Relaxed surfaces of NaWO3 (C2/m)

Miller indices refer to the conventional cell with roughly a = 62.4 Å, b = 3.9 Å, c = 3.9 Å, beta = 91.0°. A slab's termination, or an adsorbate's site, needn't be the most stable one. Unless it was free, the lattice is the bulk crystal's, which may come from another functional.

A (100) slab (8 Na, 24 O and 8 W atoms), relaxed in r2SCAN:
40
Lattice="3.8579 0 0 0 3.9215 0 0 0 43.8305" pbc="T T F"
O 0 2.03 7.406
Na 1.929 0.065 7.53
W 0 2.029 9.217
O 0 0.068 9.298
O 1.929 2.029 9.311
Na 1.929 0.07 11.201
O 0 2.029 11.208
W 0 2.031 13.144
O 0 0.069 13.15
O 1.929 2.031 13.151
Na 1.929 0.065 15.092
O 0 2.027 15.088
O 0 0.065 16.997
W 0 2.021 17.014
O 1.929 2.023 17
O 0 2.042 18.927
Na 1.929 3.902 19.003
O 1.929 1.885 20.833
W 0 1.934 20.908
O 0 3.895 20.867
W 0 3.47 22.923
O 0 1.509 22.964
O 1.929 3.519 22.997
Na 1.929 1.502 24.827
O 0 3.362 24.904
O 0 1.418 26.833
W 0 3.383 26.816
O 1.929 3.381 26.831
Na 1.929 1.417 28.739
O 0 3.377 28.742
O 0 1.413 30.68
W 0 3.373 30.687
O 1.929 3.373 30.679
Na 1.929 1.413 32.63
O 0 3.375 32.622
O 0 1.414 34.532
O 1.929 3.375 34.52
W 0 3.375 34.613
Na 1.929 1.417 36.3
O 0 3.374 36.425
